Relaxed point defects in Al2SnO4 (Ama2)

Each is one defect in a periodic cell, named by the atoms that it adds and removes. Nearby atoms may have rearranged, and its site needn't be the most stable one. Unless it was free, the lattice is the bulk crystal's, which may come from another functional.

One interstitial H atom (Al16HO32Sn8, charge +1), loosely relaxed in r2SCAN:
57
Lattice="8.3098 0 -5.0338 -8.3098 0 -5.0338 0 9.4021 -5.0338" pbc="T T T"
O 0.221 9.343 -14.574
Al 0.411 6.236 -12.563
Sn -2.086 8.927 -12.649
O -0.096 4.671 -12.032
O 2.072 6.341 -11.899
O -0.551 7.531 -11.828
O -3.601 7.561 -11.798
Sn -2.117 4.242 -10.209
Al 0.456 1.604 -10.067
Sn 2.058 5.19 -10.121
Al -3.726 7.776 -10.051
Al -0.453 7.832 -10.092
Al 4.582 7.826 -10.075
O -4.366 9.35 -9.569
O 2.084 1.75 -9.375
O -2.091 7.731 -9.371
O 6.238 7.768 -9.391
O -3.614 2.83 -9.318
O -0.557 2.813 -9.289
O -4.712 6.541 -9.269
O 0.566 6.627 -9.3
O 3.617 6.567 -9.293
Sn 2.215 0.012 -8.125
Al -3.662 3.059 -7.573
Al -0.452 3.198 -7.585
Al 0.46 6.376 -7.556
Sn -2.054 8.929 -7.611
Al 4.535 3.088 -7.544
Al -4.576 6.238 -7.526
Al 3.72 6.314 -7.549
O 4.171 4.716 -7.067
O -0.036 4.789 -7.11
O -4.063 4.662 -7.045
O -4.665 1.826 -6.795
O 3.41 1.932 -6.791
H 1.715 2.262 -6.831
O -2.029 2.933 -6.832
O 6.163 2.915 -6.828
O 2.089 6.455 -6.837
O -3.628 7.539 -6.785
O -0.532 7.607 -6.764
O 0.719 2.105 -6.713
Al -4.61 1.63 -5.057
Al 3.659 1.618 -5.061
Sn -2.121 4.256 -5.132
Sn 2.066 5.168 -5.139
Al 0.441 1.658 -4.969
Al -0.419 7.795 -5.008
O -0.034 0.048 -4.635
O 4.083 0.011 -4.584
O 2.062 1.772 -4.28
O -3.604 2.818 -4.253
O -0.582 2.874 -4.236
O 0.526 6.517 -4.24
Sn 2.106 0.456 -2.627
Al -0.507 3.068 -2.486
O 0.507 1.82 -1.745

One interstitial H atom (Al16HO32Sn8, charge -1), loosely relaxed in r2SCAN:
57
Lattice="8.3098 0 -5.0338 -8.3098 0 -5.0338 0 9.4021 -5.0338" pbc="T T T"
Al 0.444 6.291 -12.555
Sn -2.082 8.871 -12.646
O -0.188 4.721 -12.21
O 2.079 6.443 -11.968
O -3.62 7.501 -11.815
O -0.549 7.533 -11.773
Sn -2.126 4.296 -10.298
Al 0.438 1.622 -10.109
Al -3.696 7.804 -10.076
Sn 2.081 4.925 -10.042
Al -0.405 7.747 -10.024
Al 4.562 7.747 -10.025
O -0.04 0.024 -9.639
O 0.07 9.359 -9.597
O 4.084 9.358 -9.598
O 2.079 1.689 -9.418
O -2.063 7.662 -9.36
O 6.22 7.664 -9.36
O -3.586 2.8 -9.349
O -0.476 2.897 -9.31
O 0.545 6.47 -9.255
O 3.612 6.472 -9.254
O -4.679 6.585 -9.273
H 2.072 4.652 -8.198
Sn 2.079 0.456 -7.686
Al -3.665 3.076 -7.61
Al -0.432 3.096 -7.567
Al 4.591 3.091 -7.568
Sn -2.072 8.87 -7.612
Al 0.495 6.211 -7.507
Al 3.664 6.212 -7.506
Al -4.596 6.289 -7.522
O -3.965 4.718 -7.18
O -2.061 2.881 -6.87
O 6.219 2.88 -6.869
O -0.164 4.7 -6.921
O 4.319 4.698 -6.927
O 0.57 1.847 -6.804
O 3.587 1.845 -6.806
O -4.694 1.867 -6.824
O -0.531 7.502 -6.781
O 2.079 6.489 -6.696
O -3.603 7.53 -6.739
Sn -2.028 4.299 -5.264
Al -4.59 1.619 -5.076
Al 0.449 1.576 -5.06
Al 3.706 1.575 -5.062
Sn 2.078 5.234 -4.997
Al -0.457 7.805 -5.042
O -4.114 0.021 -4.604
O 2.078 1.737 -4.353
O -0.567 2.803 -4.314
O -3.673 2.89 -4.276
O 0.527 6.588 -4.238
Sn 2.079 0.473 -2.644
Al -0.487 3.079 -2.576
O 0.543 1.871 -1.789

One interstitial H atom (Al16HO32Sn8, atomic moments summing to 0.7 μB), loosely relaxed in r2SCAN:
57
Lattice="8.3098 0 -5.0338 -8.3098 0 -5.0338 0 9.4021 -5.0338" pbc="T T T"
Sn -2.073 8.92 -12.676
Al 0.442 6.293 -12.575
O -0.016 4.69 -12.116
O 2.078 6.453 -11.877
O -3.613 7.538 -11.81
O -0.551 7.527 -11.796
Sn -2.102 4.234 -10.21
Al 0.435 1.595 -10.081
Sn 2.079 5.18 -10.124
Al -3.702 7.792 -10.064
Al -0.435 7.777 -10.053
Al 4.592 7.775 -10.053
O -0.033 0.002 -9.584
O -4.124 9.401 -9.585
O 0.019 9.381 -9.589
O 4.137 9.378 -9.588
O 2.078 1.7 -9.398
O -2.068 7.653 -9.353
O 6.226 7.652 -9.353
O -3.607 2.828 -9.311
O -0.517 2.867 -9.307
O 0.562 6.514 -9.285
O 3.596 6.512 -9.285
O -4.702 6.558 -9.285
H 2.075 4.367 -8.502
Sn 2.078 0.465 -7.666
Al -3.707 3.081 -7.566
Al -0.443 3.096 -7.559
Al 4.602 3.092 -7.56
Sn -2.08 8.92 -7.641
Al -4.595 6.292 -7.542
Al 0.445 6.274 -7.523
Al 3.714 6.271 -7.523
O -4.138 4.688 -7.082
O -0.08 4.705 -7.006
O 4.237 4.701 -7.008
O -2.079 2.937 -6.861
O 6.236 2.937 -6.86
O -4.701 1.839 -6.794
O 3.602 1.85 -6.791
O 0.556 1.853 -6.791
O 2.079 6.409 -6.814
O -3.6 7.525 -6.762
O -0.537 7.541 -6.775
Sn -2.053 4.234 -5.177
Sn 2.078 5.173 -5.086
Al -4.589 1.592 -5.047
Al 0.446 1.586 -5.046
Al 3.711 1.584 -5.046
Al -0.45 7.794 -5.029
O 2.078 1.712 -4.34
O -0.546 2.83 -4.277
O -3.634 2.862 -4.273
O 0.55 6.56 -4.251
Sn 2.078 0.45 -2.624
Al -0.446 3.082 -2.532
O 0.549 1.841 -1.76

One interstitial F atom (Al16FO32Sn8, charge -1), loosely relaxed in r2SCAN:
57
Lattice="8.3098 0 -5.0338 -8.3098 0 -5.0338 0 9.4021 -5.0338" pbc="T T T"
O 0.011 9.354 -14.569
Sn -2.101 8.95 -12.684
Al 0.412 6.299 -12.496
O -0.364 4.887 -11.81
O 2.059 6.413 -11.824
O -3.584 7.511 -11.773
O -0.505 7.648 -11.79
Sn -1.95 4.311 -10.281
Sn 2.116 5.167 -10.118
Al 4.639 7.779 -10.055
Al 0.435 1.561 -10.027
Al -3.722 7.74 -10.025
Al -0.465 7.818 -10.038
O -4.162 9.351 -9.567
O 4.263 9.392 -9.563
O 2.082 1.688 -9.329
O -0.524 2.83 -9.279
O 0.568 6.61 -9.271
O 3.626 6.555 -9.28
O -2.088 7.625 -9.327
O 6.258 7.628 -9.325
O -3.687 2.846 -9.245
O -4.72 6.499 -9.249
F -6.797 3.89 -7.954
Sn 2.089 0.483 -7.582
Sn -2.034 8.938 -7.643
Al 4.718 3.047 -7.517
Al -3.739 3.117 -7.525
Al -0.467 3.103 -7.542
Al -4.613 6.274 -7.504
Al 0.477 6.308 -7.534
Al 3.746 6.271 -7.533
O -0.003 4.706 -7.095
O 4.261 4.674 -7.128
O 6.359 2.933 -6.861
O -4.143 4.706 -6.936
O 2.113 6.417 -6.862
O 0.519 1.85 -6.753
O 3.664 1.836 -6.753
O -2.091 2.961 -6.827
O -3.611 7.524 -6.758
O -4.698 1.842 -6.734
O -0.514 7.535 -6.729
Sn -2.089 4.202 -5.094
Sn 2.087 5.04 -5.134
Al -4.59 1.56 -4.995
Al 0.396 1.597 -5.003
Al 3.732 1.574 -5
Al -0.413 7.738 -4.976
O -0.163 0.04 -4.479
O 2.06 1.566 -4.381
O -3.569 2.776 -4.234
O -0.528 2.889 -4.239
O 0.542 6.464 -4.19
Sn 2.072 0.485 -2.553
Al -0.179 3.261 -2.503
O 0.549 1.814 -1.695

One interstitial F atom (Al16FO32Sn8, charge +1), loosely relaxed in r2SCAN:
57
Lattice="8.3098 0 -5.0338 -8.3098 0 -5.0338 0 9.4021 -5.0338" pbc="T T T"
O -0.16 9.319 -14.621
Sn -2.1 8.974 -12.883
Al 0.432 6.37 -12.745
O 2.05 6.78 -12.078
O 0.436 4.748 -11.936
O -0.612 7.502 -11.923
Sn 2.055 5.47 -10.553
Al -3.694 7.739 -10.208
Al -0.492 7.783 -10.19
Al 4.592 7.787 -10.191
Sn -2.138 4.207 -9.951
Al 0.392 1.518 -9.932
O -4.045 9.326 -9.591
O -0.122 9.379 -9.611
O 4.226 9.384 -9.611
O 0.58 6.512 -9.474
O 3.524 6.516 -9.471
O -2.082 7.557 -9.463
O 6.181 7.56 -9.462
O -4.683 6.47 -9.445
O 2.05 1.508 -9.261
O -0.63 2.759 -9.178
F 2.066 4.095 -9.236
O -3.718 2.9 -9.123
Sn -2.101 8.97 -7.851
Al 0.426 6.299 -7.681
Al 3.674 6.302 -7.679
Al -4.64 6.375 -7.71
Al -0.519 3.138 -7.457
Al 4.618 3.144 -7.456
Sn 2.052 0.536 -7.412
Al -3.878 3.188 -7.374
O -0.018 4.742 -7.076
O 4.116 4.747 -7.061
O 2.049 6.439 -6.99
O -4.641 4.752 -6.908
O -3.598 7.51 -6.891
O -0.551 7.562 -6.929
O 4.652 7.566 -6.931
O -2.197 3.173 -6.77
O 6.298 3.179 -6.772
O -4.771 1.877 -6.628
O 0.476 1.926 -6.641
O 3.624 1.929 -6.644
Sn 2.064 5.06 -5.367
Al -0.514 7.733 -5.172
Al -4.601 1.523 -4.899
Al 0.404 1.595 -4.906
Al 3.697 1.599 -4.91
Sn -2.072 4.204 -4.922
O 0.473 6.463 -4.411
O 2.051 1.641 -4.219
O -3.58 2.765 -4.143
O -0.494 2.897 -4.088
Sn 2.052 0.46 -2.432
Al -0.329 3.185 -2.339
O 0.561 1.872 -1.592

One interstitial F atom (Al16FO32Sn8, atomic moments summing to 0.8 μB), relaxed in r2SCAN:
57
Lattice="8.3098 0 -5.0338 -8.3098 0 -5.0338 0 9.4021 -5.0338" pbc="T T T"
Sn -2.099 8.945 -12.758
Al 0.417 6.328 -12.638
O 0.098 4.701 -12.112
O 2.051 6.567 -11.938
O -3.661 7.563 -11.877
O -0.595 7.524 -11.842
Sn 2.053 5.259 -10.273
Sn -2.181 4.252 -10.192
Al 0.391 1.587 -10.061
Al -3.716 7.795 -10.128
Al -0.466 7.766 -10.1
Al 4.569 7.766 -10.1
O -0.131 0.002 -9.598
O -0.046 9.377 -9.624
O 4.15 9.378 -9.623
O 2.051 1.629 -9.411
O -2.091 7.626 -9.4
O 6.193 7.623 -9.4
O -3.654 2.849 -9.288
O -0.546 2.871 -9.294
O 0.549 6.494 -9.337
O 3.552 6.496 -9.336
O -4.721 6.564 -9.343
F 2.05 4.323 -8.446
Sn -2.108 8.947 -7.722
Sn 2.053 0.521 -7.618
Al -0.465 3.142 -7.558
Al 4.568 3.143 -7.559
Al -4.626 6.329 -7.605
Al 0.432 6.26 -7.559
Al 3.671 6.261 -7.558
Al -3.763 3.111 -7.538
O -4.307 4.702 -7.08
O -2.123 2.99 -6.864
O 6.225 2.99 -6.863
O -0.175 4.75 -6.941
O 4.278 4.751 -6.942
O -4.728 1.845 -6.775
O 0.519 1.891 -6.772
O 3.585 1.892 -6.773
O 2.051 6.446 -6.831
O -3.614 7.525 -6.808
O -0.547 7.561 -6.843
Sn -2.025 4.251 -5.158
Sn 2.051 5.165 -5.15
Al -0.493 7.793 -5.095
Al -4.599 1.588 -5.027
Al 0.413 1.587 -5.032
Al 3.69 1.588 -5.033
O -4.077 0.002 -4.562
O 2.052 1.686 -4.333
O -0.554 2.847 -4.253
O -3.662 2.872 -4.261
O 0.513 6.563 -4.308
Sn 2.052 0.468 -2.582
Al -0.444 3.11 -2.503
O 0.522 1.845 -1.741

One interstitial B atom (Al16BO32Sn8, charge +3), loosely relaxed in r2SCAN:
57
Lattice="8.3098 0 -5.0338 -8.3098 0 -5.0338 0 9.4021 -5.0338" pbc="T T T"
Al 0.426 6.242 -12.624
Sn -2.077 8.899 -12.601
O -0.08 4.641 -12.266
O 2.093 6.264 -11.932
O -3.621 7.503 -11.831
O -0.534 7.504 -11.831
Sn -2.077 4.227 -10.206
Sn 2.074 5.169 -10.112
Al -3.71 7.747 -10.088
Al -0.444 7.749 -10.088
Al 0.484 1.679 -10.047
Al 4.528 7.915 -10.023
O -4.183 9.333 -9.556
O 0.024 9.337 -9.557
O 0.175 0.053 -9.52
O -2.077 7.642 -9.367
O 6.233 7.849 -9.413
O 2.131 1.832 -9.316
O -4.708 6.511 -9.311
O 0.557 6.516 -9.31
O 3.619 6.567 -9.326
O -3.568 2.836 -9.208
O -0.585 2.837 -9.209
Sn 2.065 0.437 -7.694
Sn -2.074 8.963 -7.704
Al 4.661 3.02 -7.557
Al 3.73 6.24 -7.589
Al -4.594 6.292 -7.576
Al 0.438 6.296 -7.575
Al -3.682 3.063 -7.479
Al -0.471 3.067 -7.481
O 4.237 4.639 -7.229
O -3.745 4.789 -7.13
O -0.417 4.794 -7.136
O 2.062 6.261 -6.9
O 3.618 1.844 -6.779
O 6.234 2.841 -6.798
O -4.718 1.885 -6.744
O 0.566 1.893 -6.742
O -3.531 7.434 -6.706
O -0.618 7.445 -6.709
O -2.076 2.776 -6.428
Sn -2.08 5.499 -5.825
Sn 2.08 5.17 -5.081
Al -4.641 1.499 -5.05
Al 0.487 1.502 -5.05
Al 3.672 1.679 -5.014
B -2.076 2.657 -5.022
Al -0.371 7.916 -4.99
O 3.977 0.051 -4.489
O 2.025 1.829 -4.28
O -3.299 2.592 -4.339
O -0.855 2.594 -4.339
O 0.54 6.57 -4.293
Sn 2.093 0.429 -2.657
Al -0.503 3.022 -2.522
O 0.54 1.845 -1.745

One interstitial B atom (Al16BO32Sn8, charge +1), loosely relaxed in r2SCAN:
57
Lattice="8.3098 0 -5.0338 -8.3098 0 -5.0338 0 9.4021 -5.0338" pbc="T T T"
Al 0.446 6.258 -12.615
Sn -2.078 8.951 -12.519
O -0.06 4.648 -12.316
O 2.104 6.271 -11.913
O -3.618 7.476 -11.798
O -0.535 7.48 -11.797
Sn -2.077 4.205 -10.15
Sn 2.086 5.18 -10.09
Al -3.721 7.729 -10.055
Al -0.433 7.732 -10.054
Al 0.503 1.697 -10.01
Al 4.562 7.947 -10.043
O -4.302 9.285 -9.591
O 0.144 9.288 -9.587
O 0.208 0.067 -9.481
O -2.077 7.684 -9.356
O 6.233 8.048 -9.363
O 2.15 1.859 -9.294
O -4.668 6.458 -9.264
O 0.515 6.46 -9.263
O 3.615 6.615 -9.314
O -3.582 2.858 -9.166
O -0.573 2.859 -9.166
Sn 2.067 0.438 -7.682
Sn -2.076 8.98 -7.662
Al 4.665 3.019 -7.585
Al 3.71 6.256 -7.581
Al -4.538 6.314 -7.502
Al 0.384 6.314 -7.502
Al -3.642 3.073 -7.41
Al -0.512 3.072 -7.41
O 4.212 4.644 -7.279
O -3.78 4.787 -6.993
O -0.373 4.787 -6.994
O 2.051 6.273 -6.88
O 6.233 2.896 -6.774
O -3.71 7.703 -6.778
O -0.445 7.704 -6.779
O -4.739 1.902 -6.729
O 0.584 1.9 -6.729
O 3.633 1.869 -6.736
O -2.077 2.664 -6.501
Sn -2.077 5.273 -5.451
Sn 2.07 5.18 -5.057
Al -4.608 1.506 -5.033
Al 0.453 1.508 -5.031
Al 3.652 1.696 -4.975
B -2.078 3.04 -5
Al -0.406 7.948 -5.009
O 3.945 0.066 -4.446
O 2.006 1.861 -4.26
O -3.324 2.536 -4.293
O -0.83 2.538 -4.294
O 0.544 6.619 -4.28
Sn 2.088 0.441 -2.648
Al -0.51 3.022 -2.552
O 0.523 1.873 -1.703

One interstitial B atom (Al16BO32Sn8, charge +2, atomic moments summing to 0.7 μB), loosely relaxed in r2SCAN:
57
Lattice="8.3098 0 -5.0338 -8.3098 0 -5.0338 0 9.4021 -5.0338" pbc="T T T"
Al 0.436 6.258 -12.614
Sn -2.077 8.908 -12.58
O -0.078 4.652 -12.289
O 2.101 6.268 -11.921
O -3.617 7.492 -11.804
O -0.536 7.494 -11.804
Sn -2.078 4.242 -10.161
Sn 2.068 5.176 -10.096
Al -3.72 7.744 -10.059
Al -0.435 7.744 -10.059
Al 0.491 1.704 -10.006
Al 4.537 7.955 -10.032
O -4.277 9.308 -9.575
O 0.12 9.308 -9.574
O 0.171 0.083 -9.469
O -2.077 7.69 -9.359
O 6.233 7.902 -9.399
O 2.139 1.85 -9.284
O -4.679 6.48 -9.269
O 0.526 6.481 -9.269
O 3.634 6.593 -9.322
O -3.579 2.873 -9.17
O -0.576 2.875 -9.17
Sn 2.075 0.441 -7.66
Sn -2.076 8.982 -7.657
Al 4.663 3.023 -7.555
Al 3.719 6.257 -7.58
Al -4.551 6.315 -7.515
Al 0.397 6.315 -7.515
Al -3.664 3.087 -7.428
Al -0.49 3.087 -7.428
O 4.23 4.65 -7.252
O -3.744 4.805 -7.003
O -0.41 4.805 -7.004
O 2.055 6.269 -6.887
O 6.233 2.883 -6.764
O -4.735 1.915 -6.723
O 0.58 1.915 -6.722
O 3.625 1.867 -6.735
O -3.653 7.634 -6.747
O -0.501 7.634 -6.747
O -2.077 2.723 -6.465
Sn -2.077 5.3 -5.569
Sn 2.088 5.176 -5.062
Al -4.628 1.512 -5.03
Al 0.473 1.512 -5.029
Al 3.665 1.702 -4.971
B -2.077 2.908 -4.994
Al -0.381 7.956 -4.998
O 3.983 0.08 -4.433
O -3.32 2.571 -4.299
O -0.835 2.571 -4.3
O 0.524 6.596 -4.288
O 2.017 1.85 -4.25
Sn 2.081 0.441 -2.625
Al -0.508 3.024 -2.523
O 0.532 1.87 -1.702

One interstitial Zn atom (Al16O32Sn8Zn, charge +2), loosely relaxed in r2SCAN:
57
Lattice="8.3098 0 -5.0338 -8.3098 0 -5.0338 0 9.4021 -5.0338" pbc="T T T"
Al 0.505 6.281 -12.61
Sn -2 8.901 -12.602
O 2.076 6.481 -11.793
O -0.569 7.418 -11.77
O -3.591 7.594 -11.786
Al 0.464 1.651 -10.058
Sn -2.126 4.224 -10.075
Sn 2.077 5.253 -10.028
Al -0.385 7.798 -10.043
Al 4.538 7.796 -10.044
Al -3.704 7.871 -10.04
O 0.376 9.331 -9.61
O 3.776 9.328 -9.614
O 0.024 0.057 -9.544
O -2.031 7.817 -9.374
O 6.184 7.816 -9.375
O 2.077 1.803 -9.341
O -3.482 2.687 -9.297
O -0.518 2.916 -9.278
O -4.695 6.613 -9.298
O 0.539 6.54 -9.221
O 3.615 6.537 -9.221
Sn 2.078 0.423 -7.715
Al -3.603 3.021 -7.573
Al -4.662 6.28 -7.577
Sn -2.158 8.9 -7.568
Al -0.365 3.148 -7.527
Al 4.518 3.148 -7.528
Zn -6.234 3.304 -7.483
Al 0.429 6.332 -7.47
Al 3.724 6.332 -7.47
O -7.951 4.522 -7.366
O -4.516 4.521 -7.373
O 0.11 4.715 -6.955
O 4.043 4.715 -6.953
O -4.742 1.937 -6.775
O 0.571 1.865 -6.763
O 3.582 1.866 -6.763
O -2.031 3.109 -6.848
O 6.183 3.111 -6.845
O 2.076 6.537 -6.818
O -0.565 7.595 -6.752
O -3.587 7.415 -6.737
Sn 2.078 5.195 -5.183
Al 0.49 1.62 -5.037
Al 3.661 1.617 -5.038
Al -4.619 1.651 -5.025
Sn -2.029 4.216 -5.047
Al -0.452 7.871 -5.006
O -4.182 0.057 -4.512
O -0.674 2.689 -4.26
O 0.536 6.611 -4.264
O 2.076 1.952 -4.185
O -3.64 2.918 -4.244
Sn 2.078 0.044 -2.984
Al -0.555 3.022 -2.536
O 0.584 1.936 -1.741

One interstitial Zn atom (Al16O32Sn8Zn), loosely relaxed in r2SCAN:
57
Lattice="8.3098 0 -5.0338 -8.3098 0 -5.0338 0 9.4021 -5.0338" pbc="T T T"
O -0.081 9.385 -14.607
Sn -2.07 9.035 -12.798
Al 0.54 6.298 -12.613
O 0.301 4.635 -12.051
O 2.138 6.488 -11.883
O -3.647 7.519 -11.864
O -0.502 7.546 -11.86
Sn 2.052 5.085 -10.271
Al 0.429 1.567 -10.062
Sn -2.082 4.197 -10.07
Al -3.721 7.783 -10.111
Al -0.436 7.792 -10.106
Al 4.59 7.767 -10.105
O -4.169 9.378 -9.598
O 0.001 9.388 -9.581
O 4.224 9.383 -9.586
O 2.064 1.685 -9.362
O 6.231 7.644 -9.395
O -2.079 7.666 -9.429
O -3.619 2.819 -9.291
O -0.546 2.819 -9.291
O -4.676 6.51 -9.341
O 0.516 6.515 -9.343
O 3.593 6.545 -9.326
Zn 6.222 5.714 -7.723
Sn -2.082 8.927 -7.704
Sn 2.093 0.451 -7.627
Al -4.573 6.286 -7.593
Al 0.405 6.285 -7.597
Al 3.593 6.298 -7.587
Al -3.726 3.066 -7.541
Al -0.444 3.067 -7.542
Al 4.582 3.111 -7.529
O -4.204 4.667 -7.103
O 0.022 4.671 -7.108
O 3.884 4.644 -7.041
O -2.084 2.894 -6.886
O -4.719 1.832 -6.764
O 0.551 1.835 -6.76
O 3.627 1.819 -6.774
O 6.232 2.984 -6.802
O 2.003 6.482 -6.848
O -3.58 7.526 -6.815
O -0.575 7.535 -6.815
Sn 2.091 5.105 -5.221
Sn -2.083 4.261 -5.145
Al -0.439 7.768 -5.071
Al -4.598 1.592 -5.017
Al 0.435 1.6 -5.012
Al 3.717 1.566 -5.03
O 2.084 1.69 -4.329
O 0.563 6.549 -4.288
O -3.608 2.843 -4.241
O -0.546 2.857 -4.237
Sn 2.052 0.449 -2.601
Al -0.426 3.116 -2.488
O 0.519 1.809 -1.74

One interstitial Zn atom (Al16O32Sn8Zn, charge -2), loosely relaxed in r2SCAN:
57
Lattice="8.3098 0 -5.0338 -8.3098 0 -5.0338 0 9.4021 -5.0338" pbc="T T T"
O 0.102 9.392 -14.489
Sn -2.068 8.877 -12.601
Al 0.595 6.273 -12.484
O 0.021 4.698 -12.044
O 2.238 6.296 -11.857
O -3.484 7.317 -11.868
O -0.439 7.536 -11.722
Sn -2.738 4.615 -10.151
Al -3.728 7.781 -10.174
Sn 2.76 4.783 -10.124
O -4.18 9.391 -10.141
Al 0.489 1.596 -10.001
Al -0.472 7.813 -9.983
Al 4.615 7.821 -10.021
Zn 0.029 4.703 -9.906
O 4.15 9.396 -9.508
O 2.162 1.709 -9.364
O -3.52 2.702 -9.303
O 3.547 6.686 -9.27
O -2.148 7.713 -9.347
O 6.261 7.725 -9.332
O -4.876 6.899 -9.227
O -0.398 2.777 -9.126
O 0.406 6.634 -9.1
O 3.773 4.49 -7.909
O -3.752 4.885 -7.9
Sn 1.988 0.459 -7.634
Al 4.545 2.971 -7.614
Al -3.645 3.175 -7.62
Al 3.669 6.195 -7.588
Al -4.516 6.404 -7.586
Sn -1.973 8.931 -7.592
Al -0.466 3.097 -7.426
Al 0.487 6.294 -7.405
O -0.002 4.697 -6.985
O -4.801 2.064 -6.861
O -2.112 2.953 -6.771
O 6.096 3.118 -6.847
O 0.518 1.811 -6.675
O 3.564 1.795 -6.748
O 2.132 6.428 -6.745
O -3.528 7.575 -6.72
O -0.5 7.582 -6.656
Al -4.571 1.616 -5.161
Al 3.711 1.568 -5.012
Sn -2.308 4.219 -5.048
Sn 2.353 5.16 -5.01
Al 0.401 1.617 -4.927
Al -0.379 7.792 -4.91
O -0.076 0.02 -4.424
O 2.069 1.688 -4.317
O -3.399 2.478 -4.221
O -0.552 2.842 -4.157
O 0.576 6.575 -4.139
Sn 2.092 0.502 -2.568
Al -0.563 3.131 -2.428
O 0.455 1.856 -1.673

One interstitial Zn atom (Al16O32Sn8Zn, charge -1, atomic moments summing to 0.5 μB), loosely relaxed in r2SCAN:
57
Lattice="8.3098 0 -5.0338 -8.3098 0 -5.0338 0 9.4021 -5.0338" pbc="T T T"
Sn -2.068 8.896 -12.602
Al 0.463 6.275 -12.535
O -0.176 4.715 -12.093
O 2.078 6.511 -11.861
O -0.547 7.526 -11.762
O -3.606 7.563 -11.768
Sn -2.042 4.346 -10.402
Al 0.443 1.614 -10.161
Sn 2.082 5.037 -10.016
Al -3.707 7.81 -10.025
Al -0.406 7.788 -10.018
Al 4.564 7.788 -10.019
O 0.067 0.007 -9.607
O 2.078 1.726 -9.463
O -0.546 2.847 -9.392
O -3.653 2.885 -9.391
O -4.636 6.544 -9.253
O -2.06 7.723 -9.338
O 6.218 7.722 -9.338
O 0.562 6.544 -9.218
O 3.598 6.544 -9.216
Sn 2.08 0.386 -7.811
Al -0.543 3.086 -7.655
Al 4.697 3.089 -7.653
Al -3.723 3.094 -7.649
Sn -2.083 8.895 -7.566
Al -4.618 6.277 -7.503
Al 0.455 6.284 -7.466
Al 3.704 6.285 -7.463
Zn 2.077 3.88 -7.335
O -3.976 4.717 -7.068
O -0.33 4.75 -7.097
O 4.493 4.754 -7.09
O -4.721 1.852 -6.872
O 0.5 1.852 -6.882
O 3.657 1.85 -6.883
O -2.126 2.856 -6.909
O 6.28 2.854 -6.911
O 2.079 6.454 -6.734
O -3.607 7.526 -6.728
O -0.547 7.558 -6.735
Sn -2.112 4.349 -5.364
Al -4.598 1.616 -5.126
Al 0.438 1.614 -5.126
Al 3.718 1.613 -5.126
Al -0.446 7.806 -4.992
Sn 2.08 5.01 -4.827
O -4.218 0.01 -4.57
O 0.049 0.009 -4.589
O 4.107 0.009 -4.589
O 2.078 1.739 -4.447
O -3.607 2.849 -4.358
O -0.5 2.887 -4.356
O 0.481 6.54 -4.218
Sn 2.08 0.451 -2.742
Al -0.431 3.094 -2.613
O 0.568 1.85 -1.839

One interstitial Zn atom (Al16O32Sn8Zn, charge +1, atomic moments summing to 0.6 μB), loosely relaxed in r2SCAN:
57
Lattice="8.3098 0 -5.0338 -8.3098 0 -5.0338 0 9.4021 -5.0338" pbc="T T T"
Sn -2.041 8.933 -12.588
Al 0.424 6.29 -12.548
O -0.247 4.747 -12.108
O 2.078 6.364 -11.847
O -3.586 7.54 -11.782
O -0.517 7.582 -11.766
Sn -2.063 4.274 -10.207
Al 0.458 1.65 -10.106
Sn 2.077 5.165 -10.082
Al -3.711 7.838 -10.039
Al -0.397 7.811 -10.019
Al 4.552 7.813 -10.019
O 0.034 0.041 -9.627
O 0.31 9.354 -9.55
O 3.842 9.355 -9.551
O 2.076 1.782 -9.384
O -2.046 7.804 -9.358
O 6.201 7.806 -9.357
O -3.552 2.792 -9.296
O -0.519 2.891 -9.301
O -4.685 6.582 -9.255
O 0.549 6.544 -9.237
O 3.606 6.546 -9.239
Sn 2.075 0.424 -7.733
Al -3.547 3.111 -7.568
Al -0.381 3.089 -7.552
Al 4.531 3.089 -7.554
Zn -6.236 3.183 -7.578
Sn -2.116 8.929 -7.558
Al -4.577 6.292 -7.515
Al 0.437 6.286 -7.486
Al 3.718 6.286 -7.488
O -3.909 4.748 -7.068
O 0.024 4.684 -7.011
O 4.128 4.683 -7.015
O 0.586 1.828 -6.774
O 3.565 1.828 -6.774
O -4.71 1.995 -6.814
O -1.986 2.914 -6.806
O 6.136 2.91 -6.807
O 2.078 6.487 -6.812
O -0.569 7.543 -6.75
O -3.64 7.584 -6.731
Sn -2.092 4.282 -5.169
Al -4.616 1.65 -5.074
Sn 2.078 5.195 -5.07
Al 0.462 1.633 -5.036
Al 3.69 1.634 -5.037
Al -0.444 7.837 -5.006
O -4.189 0.042 -4.594
O -0.608 2.789 -4.262
O -3.638 2.89 -4.27
O 2.076 1.857 -4.247
O 0.531 6.583 -4.22
Sn 2.078 0.018 -3.022
Al -0.613 3.109 -2.534
O 0.551 1.992 -1.78
